Relaxed point defects in Hf3AlN (Cmcm)

Each is one defect in a periodic cell, named by the atoms that it adds and removes. Nearby atoms may have rearranged, and its site needn't be the most stable one. Unless it was free, the lattice is the bulk crystal's, which may come from another functional.

One N vacancy (Al12Hf36N11), relaxed in r2SCAN:
59
Lattice="-9.9241 0 0 4.9621 5.6727 8.8557 0 22.6908 17.7114" pbc="T T T"
N -6.578 0 0
N -3.346 0 0
Al -8.277 2.81 2.227
Al -4.962 2.799 2.217
Al -1.647 2.81 2.227
Hf -6.614 4.219 4.069
Hf -3.311 4.219 4.069
Hf 0 4.219 4.066
N -8.27 5.677 4.433
N -4.962 5.679 4.442
N -1.654 5.677 4.433
Hf -1.674 5.187 6.648
Hf 1.674 5.187 6.648
Hf -4.962 5.196 6.652
Al -4.962 8.517 6.662
Hf -3.242 7.148 8.494
Hf 0 7.134 8.481
Hf 3.242 7.148 8.494
N -6.612 11.345 8.856
N -3.312 11.345 8.856
N 0 11.345 8.856
Hf -4.962 9.875 9.219
Hf -1.662 9.882 9.223
Hf 1.662 9.882 9.223
Hf -6.607 11.845 11.072
Hf -3.318 11.845 11.072
Hf 0 11.826 11.072
Al -8.269 14.144 11.073
Al -1.655 14.144 11.073
Hf -6.621 15.549 12.93
Hf -3.303 15.549 12.93
Hf 0 15.561 12.909
Hf -1.659 12.815 13.638
Hf 1.659 12.815 13.638
Hf -4.962 12.803 13.658
Al -3.307 14.22 15.494
Al 3.307 14.22 15.494
Hf -4.962 16.538 15.495
Hf -1.645 16.519 15.495
Hf 1.645 16.519 15.495
Hf -6.624 18.482 17.344
Hf -3.3 18.482 17.344
Hf 0 18.488 17.348
Hf -8.204 21.215 18.073
Hf -4.962 21.229 18.086
Hf -1.72 21.215 18.073
Al 0 19.847 19.905
Hf -6.636 23.177 19.919
Hf -3.288 23.177 19.919
Hf 0 23.167 19.915
N -3.308 22.687 22.134
N 0 22.684 22.125
N 3.308 22.687 22.134
Hf -4.962 24.145 22.502
Hf -1.652 24.145 22.498
Hf 1.652 24.145 22.498
Al -3.315 25.553 24.34
Al 3.315 25.553 24.34
Al 0 25.564 24.35
